Relaxed structures: Fddd BaAu2P4(001) on F-43m ZnS(100)

3 cells of BaAu2P4(001) on 6 of ZnS(100), with [110] along [001]; the film is strained by +2.7% and −3.1% in the plane and +0.7% along its normal. The learned potential PET-MAD placed the film on the substrate, for up to three pairs of terminations. DFT then relaxed up to 6 Å on each side of the interface, with the rest of the substrate held and the rest of the film rigid, and the same atoms of each slab alone.

The interface (30 Au, 15 Ba, 60 P, 42 S and 42 Zn atoms), relaxed in r2SCAN+rVV10:
189
Lattice="3.7975 3.7975 0 -11.3925 11.3925 0 0 0 60.48" pbc="T T F"
S -0.004 1.899 7.257
S -3.802 5.696 7.257
S -7.599 9.494 7.257
Zn -0.004 0.452 8.866
Zn -0.002 3.349 8.865
Zn -3.801 4.25 8.866
Zn -3.8 7.146 8.865
Zn -7.599 8.047 8.866
Zn -7.597 10.944 8.865
S -1.901 3.8 10.128
S 1.893 3.801 10.13
S -5.699 7.598 10.128
S -1.905 7.598 10.13
S -9.496 11.395 10.128
S -5.702 11.396 10.13
Zn -1.876 5.699 11.482
Zn 1.87 5.699 11.484
Zn -5.673 9.497 11.482
Zn -1.927 9.497 11.484
Zn -9.471 13.294 11.482
Zn -5.725 13.294 11.484
S -0.003 1.899 12.81
S -3.8 5.696 12.81
S -0.003 5.697 12.839
S -7.598 9.494 12.81
S -3.8 9.494 12.839
S -7.598 13.292 12.839
Zn 0 0 14.165
Zn -3.797 3.797 14.165
Zn 0 3.797 14.165
Zn -7.595 7.595 14.165
Zn -3.797 7.595 14.165
Zn -7.595 11.393 14.165
S -1.899 3.798 15.508
S 1.899 3.797 15.508
S -5.696 7.595 15.508
S -1.899 7.595 15.508
S -9.494 11.393 15.508
S -5.696 11.393 15.508
Zn -1.899 1.899 16.85
Zn 1.899 1.899 16.85
Zn -5.696 5.696 16.85
Zn -1.899 5.696 16.85
Zn -9.494 9.494 16.85
Zn -5.696 9.494 16.85
S 0 1.899 18.193
S -3.797 5.696 18.193
S 0 5.696 18.193
S -7.595 9.494 18.193
S -3.797 9.494 18.193
S -7.595 13.291 18.193
Zn 0 0 19.536
Zn -3.797 3.797 19.536
Zn 0 3.797 19.536
Zn -7.595 7.595 19.536
Zn -3.797 7.595 19.536
Zn -7.595 11.393 19.536
S -5.697 7.583 20.85
S -1.893 3.781 20.887
S 1.902 3.808 20.891
S -1.886 7.584 20.874
S -9.498 11.404 20.881
S -5.711 11.387 20.87
Zn 1.889 1.91 22.24
Zn -5.627 5.702 22.187
Zn -1.876 5.68 22.209
Zn -5.796 9.47 22.184
Zn -5.744 13.293 22.206
Zn -1.836 1.897 22.265
S -3.807 9.456 23.393
S 0.043 1.888 23.644
S -3.758 5.723 23.593
S 0.015 5.696 23.559
S -7.667 9.458 23.56
S -7.61 13.301 23.59
Zn -4.077 11.26 24.775
Zn 0.02 7.569 24.896
Zn -3.589 7.702 24.854
Zn -7.705 11.414 24.931
Zn 0.158 3.83 24.957
Zn -11.275 11.335 25.034
S -5.785 7.594 25.97
S -1.878 3.81 26.212
P -5.853 11.09 26.269
P 2.037 3.966 26.434
P -1.764 7.851 26.363
S -9.449 11.393 26.416
Au -8.503 9.073 27.289
P -6.144 9.251 27.402
P -1.789 2.052 27.546
P -5.556 5.916 27.473
Au -3.351 6.618 27.524
Au 0.537 2.568 27.588
Ba -1.198 4.933 29.173
Ba -10.57 11.144 29.184
Ba -4.105 10.356 29.476
P 1.142 3.399 30.988
P 2.241 5.295 31.003
P -4.048 6.565 30.99
P -1.334 8.466 30.987
P -7.67 9.696 31.017
P -6.72 11.648 31.029
Au 0.478 6.916 31.19
Au -5.804 8.171 31.246
Au -8.546 13.152 31.206
Au -1.463 4.97 32.829
Au -3.995 10.033 32.829
Au -10.324 11.299 32.829
P -0.7 1.474 33.045
P 0.31 3.404 33.043
P -3.231 6.537 33.045
P -2.222 8.467 33.043
P -8.551 9.733 33.043
P -5.763 11.6 33.045
Ba 0.431 6.874 34.783
Ba -5.898 8.14 34.783
Ba -8.43 13.203 34.783
P 0.059 1.377 36.505
P -0.46 3.511 36.498
P -2.473 6.44 36.505
P -2.991 8.575 36.498
P -9.321 9.841 36.498
P -5.004 11.503 36.505
Au 1.699 4.339 36.631
Au -4.63 5.605 36.631
Au -7.162 10.668 36.631
Au 0.434 6.874 38.436
Au -5.895 8.14 38.436
Au -8.427 13.203 38.436
P 0.806 0.981 38.562
P -1.204 3.909 38.558
P -1.725 6.045 38.562
P -3.735 8.972 38.558
P -10.065 10.238 38.558
P -4.257 11.108 38.562
Ba 1.699 4.344 40.284
Ba -4.631 5.61 40.284
Ba -7.162 10.674 40.284
P -1.966 4.008 42.023
P -0.961 5.939 42.028
P -4.498 9.071 42.023
P -3.492 11.002 42.028
P -9.821 12.268 42.028
P -7.029 14.134 42.023
Au -0.197 2.442 42.235
Au -2.729 7.505 42.235
Au -5.261 12.569 42.235
Au 1.701 4.337 43.835
Au -4.628 5.603 43.835
Au -7.159 10.666 43.835
P -2.855 4.037 44.05
P -5.387 9.1 44.05
P -7.918 14.164 44.05
P -0.067 5.904 44.051
P -6.396 7.17 44.051
P -8.927 12.233 44.051
Ba -0.202 2.444 45.789
Ba -2.733 7.507 45.789
Ba -5.265 12.57 45.789
P 2.705 2.879 47.505
P -3.624 4.144 47.505
P 0.692 5.807 47.512
P -5.637 7.073 47.512
P -6.156 9.208 47.505
P -8.169 12.136 47.512
Au -1.465 4.972 47.637
Au -3.997 10.036 47.637
Au -10.326 11.301 47.637
Au -0.198 2.471 49.45
Au -2.729 7.534 49.45
Au -5.261 12.598 49.45
P 1.984 3.265 49.559
P -4.345 4.531 49.559
P 1.446 5.411 49.574
P -4.883 6.677 49.574
P -6.877 9.594 49.559
P -7.415 11.741 49.574
Ba -1.474 5.017 51.314
Ba -4.006 10.08 51.314
Ba -10.335 11.346 51.314
P 1.969 5.373 52.65
P -4.36 6.639 52.65
P -6.892 11.703 52.65
Au 0.338 7.017 53.126
Au -5.991 8.282 53.126
Au -8.523 13.346 53.126
P 1.197 3.58 53.294
P -1.335 8.643 53.294
P -7.664 9.909 53.294

The strained slab of Fddd BaAu2P4(001) alone (30 Au, 15 Ba and 60 P atoms), relaxed in r2SCAN+rVV10:
105
Lattice="3.7975 3.7975 0 -11.3925 11.3925 0 0 0 40.32" pbc="T T F"
P 2.211 3.524 7.099
P -7.758 11.458 7.123
P -5.308 6.293 7.302
Au 0.124 2.568 7.5
Au -5.672 12.42 7.488
Au -3.253 7.256 7.783
P 1.867 5.34 8.047
P -7.4 9.623 8.03
P -1.215 8.299 8.347
Ba -1.441 4.893 9.136
Ba -4.158 10.117 9.132
Ba -10.359 11.273 9.124
P 1.139 3.321 10.919
P 2.182 5.24 10.916
P -4.046 6.552 10.92
P -1.28 8.414 10.913
P -7.626 9.674 10.92
P -6.633 11.621 10.937
Au -5.861 8.082 11.134
Au -8.448 13.159 11.116
Au 0.441 6.819 11.165
Au -1.463 4.935 12.749
Au -3.995 9.999 12.749
Au -10.324 11.265 12.749
P -0.699 1.44 12.965
P 0.31 3.37 12.964
P -3.231 6.503 12.965
P -2.222 8.433 12.964
P -8.551 9.699 12.964
P -5.763 11.566 12.965
Ba 0.431 6.84 14.703
Ba -5.898 8.106 14.703
Ba -8.43 13.169 14.703
P 0.059 1.343 16.426
P -0.46 3.477 16.419
P -2.472 6.406 16.426
P -2.991 8.541 16.419
P -9.32 9.806 16.419
P -5.004 11.469 16.426
Au 1.699 4.305 16.551
Au -4.63 5.571 16.551
Au -7.161 10.634 16.551
Au 0.434 6.84 18.356
Au -5.895 8.106 18.356
Au -8.427 13.169 18.356
P 0.807 0.947 18.482
P -1.204 3.875 18.479
P -1.725 6.01 18.482
P -3.735 8.938 18.479
P -10.064 10.204 18.479
P -4.257 11.074 18.482
Ba 1.699 4.31 20.204
Ba -4.63 5.576 20.204
Ba -7.162 10.639 20.204
P -1.966 3.974 21.943
P -0.96 5.904 21.948
P -4.497 9.037 21.943
P -3.492 10.968 21.948
P -9.821 12.234 21.948
P -7.029 14.1 21.943
Au -0.197 2.408 22.155
Au -2.729 7.471 22.155
Au -5.261 12.534 22.155
Au 1.702 4.303 23.756
Au -4.628 5.568 23.756
Au -7.159 10.632 23.756
P -2.855 4.003 23.97
P -0.066 5.87 23.972
P -6.396 7.136 23.972
P -5.386 9.066 23.97
P -8.927 12.199 23.972
P -7.918 14.129 23.97
Ba -0.202 2.409 25.71
Ba -2.733 7.473 25.71
Ba -5.265 12.536 25.71
P 2.705 2.844 27.425
P -3.624 4.11 27.425
P 0.692 5.773 27.432
P -5.637 7.039 27.432
P -6.156 9.174 27.425
P -8.169 12.102 27.432
Au -1.465 4.938 27.557
Au -3.997 10.001 27.557
Au -10.326 11.267 27.557
Au -0.198 2.437 29.37
Au -2.729 7.5 29.37
Au -5.261 12.563 29.37
P 1.985 3.231 29.48
P -4.345 4.497 29.48
P 1.446 5.377 29.494
P -4.883 6.643 29.494
P -6.876 9.56 29.48
P -7.415 11.706 29.494
Ba -1.474 4.983 31.235
Ba -4.006 10.046 31.235
Ba -10.335 11.312 31.235
P 1.969 5.339 32.571
P -4.36 6.605 32.571
P -6.892 11.668 32.571
Au 0.339 6.982 33.047
Au -5.991 8.248 33.047
Au -8.522 13.312 33.047
P 1.197 3.546 33.214
P -1.334 8.609 33.214
P -7.663 9.875 33.214

The interface (30 Au, 15 Ba, 60 P, 42 S and 42 Zn atoms), relaxed in r2SCAN+rVV10:
189
Lattice="3.7975 3.7975 0 -11.3925 11.3925 0 0 0 60.48" pbc="T T F"
Zn 1.893 1.901 7.842
Zn -1.904 5.698 7.842
Zn -5.702 9.496 7.842
S -0.214 1.901 8.042
S -4.012 5.699 8.042
S 0.205 5.699 8.038
S -7.809 9.496 8.042
S -3.593 9.496 8.038
S -7.39 13.294 8.038
Zn -0.002 0.001 9.429
Zn -3.799 3.799 9.429
Zn -0.002 3.801 9.428
Zn -7.597 7.596 9.429
Zn -3.8 7.598 9.428
Zn -7.597 11.396 9.428
S -1.901 3.815 10.781
S 1.896 3.783 10.779
S -5.698 7.613 10.781
S -1.901 7.58 10.779
S -9.496 11.41 10.781
S -5.699 11.378 10.779
Zn -1.898 1.899 12.119
Zn 1.899 1.901 12.14
Zn -5.696 5.696 12.119
Zn -1.898 5.698 12.14
Zn -9.493 9.494 12.119
Zn -5.696 9.496 12.14
S 0 1.899 13.463
S -3.797 5.696 13.463
S 0 5.696 13.463
S -7.595 9.494 13.463
S -3.797 9.494 13.463
S -7.595 13.291 13.463
Zn 0 0 14.805
Zn -3.797 3.797 14.805
Zn 0 3.797 14.805
Zn -7.595 7.595 14.805
Zn -3.797 7.595 14.805
Zn -7.595 11.393 14.805
S -1.899 3.798 16.148
S 1.899 3.797 16.148
S -5.696 7.595 16.148
S -1.899 7.595 16.148
S -9.494 11.393 16.148
S -5.696 11.393 16.148
Zn -1.899 1.899 17.49
Zn 1.899 1.899 17.49
Zn -5.696 5.696 17.49
Zn -1.899 5.696 17.49
Zn -9.494 9.494 17.49
Zn -5.696 9.494 17.49
S 0 1.899 18.833
S -3.797 5.696 18.833
S 0 5.696 18.833
S -7.595 9.494 18.833
S -3.797 9.494 18.833
S -7.595 13.291 18.833
Zn -7.556 7.586 20.149
Zn -3.72 7.601 20.147
Zn -3.766 3.789 20.193
Zn -0.001 3.801 20.198
Zn 3.739 3.793 20.194
Zn -7.68 11.401 20.163
S -5.715 11.4 21.388
S -5.626 7.587 21.454
S -1.873 7.594 21.54
S -1.882 3.77 21.552
S 1.87 3.803 21.599
S -9.561 11.413 21.553
Zn -5.787 9.531 22.7
Zn -5.413 5.73 22.816
Zn -5.697 13.236 22.776
Zn 1.65 1.916 22.936
Zn -1.844 5.667 22.907
Zn 1.844 5.708 23.001
S -3.745 9.588 23.934
S -7.575 9.25 24.055
S -7.671 13.028 24.101
S -3.719 5.531 24.339
S -0.042 5.892 24.295
S -0.082 1.82 24.462
Zn -3.611 7.575 25.119
Zn -0.124 3.923 25.314
Zn -7.831 11.088 25.317
P -4.006 10.54 25.86
Au -6.492 13.798 25.959
Au -5.886 7.846 26.559
P -3.735 8.74 27.151
P -8.662 10.571 27.503
Ba -0.514 0.613 27.686
Au -2.175 3.332 27.665
P 0.066 4.074 27.653
P -0.449 6.153 28.121
Ba -5.788 11.102 28.339
P -8.694 12.585 28.383
Ba -4.344 5.807 28.456
P -1.746 4.301 30.425
P -0.766 6.243 30.389
P -6.865 7.559 30.38
P -4.175 9.453 30.447
P -10.502 10.616 30.442
P -9.594 12.582 30.425
Au 0.116 2.832 30.489
Au -2.459 7.861 30.586
Au -8.592 9.215 30.623
Au 2.019 4.726 32.22
Au -4.31 5.992 32.22
Au -6.842 11.055 32.22
P -2.537 4.426 32.435
P 0.251 6.293 32.436
P -6.078 7.559 32.436
P -5.069 9.489 32.435
P -8.609 12.622 32.436
P -7.6 14.553 32.435
Ba 0.116 2.833 34.174
Ba -2.415 7.896 34.174
Ba -8.745 9.162 34.174
P 3.023 3.268 35.89
P -3.306 4.533 35.89
P 1.01 6.196 35.897
P -5.319 7.462 35.897
P -5.838 9.597 35.89
P -7.851 12.525 35.897
Au -1.147 5.361 36.022
Au -3.679 10.425 36.022
Au -10.008 11.69 36.022
Au 0.119 2.833 37.827
Au -2.412 7.896 37.827
Au -8.742 9.162 37.827
P 2.279 3.665 37.949
P -4.05 4.931 37.949
P -6.582 9.994 37.949
P 1.757 5.801 37.953
P -4.572 7.066 37.953
P -7.104 12.13 37.953
Ba -1.148 5.366 39.675
Ba -3.68 10.43 39.675
Ba -10.009 11.695 39.675
P -1.276 1.897 41.419
P 1.517 3.764 41.414
P -4.813 5.03 41.414
P -3.807 6.961 41.419
P -7.344 10.093 41.414
P -6.339 12.024 41.419
Au -3.044 3.464 41.626
Au -5.576 8.527 41.626
Au -8.107 13.591 41.626
Au -1.145 5.359 43.226
Au -3.677 10.422 43.226
Au -10.006 11.688 43.226
P -0.381 1.863 43.443
P 0.628 3.793 43.441
P -2.913 6.926 43.443
P -1.904 8.856 43.441
P -8.233 10.122 43.441
P -5.445 11.989 43.443
Ba -3.048 3.466 45.18
Ba -5.58 8.529 45.18
Ba -8.112 13.592 45.18
P 0.377 1.766 46.903
P -0.142 3.901 46.896
P -2.155 6.829 46.903
P -2.673 8.964 46.896
P -9.003 10.23 46.896
P -4.686 11.892 46.903
Au 2.017 4.728 47.028
Au -4.312 5.994 47.028
Au -6.844 11.057 47.028
Au -3.045 3.493 48.841
Au -5.576 8.556 48.841
Au -8.108 13.619 48.841
P 1.131 1.37 48.965
P -0.862 4.287 48.95
P -1.401 6.433 48.965
P -3.394 9.351 48.95
P -9.723 10.616 48.95
P -3.933 11.497 48.965
Ba 2.008 4.773 50.705
Ba -4.321 6.039 50.705
Ba -6.853 11.102 50.705
P -0.878 6.396 52.041
P -7.207 7.661 52.041
P -9.739 12.725 52.041
Au 0.023 2.975 52.517
Au -2.508 8.039 52.517
Au -8.837 9.304 52.517
P -1.649 4.602 52.685
P -4.181 9.665 52.685
P -10.51 10.931 52.685
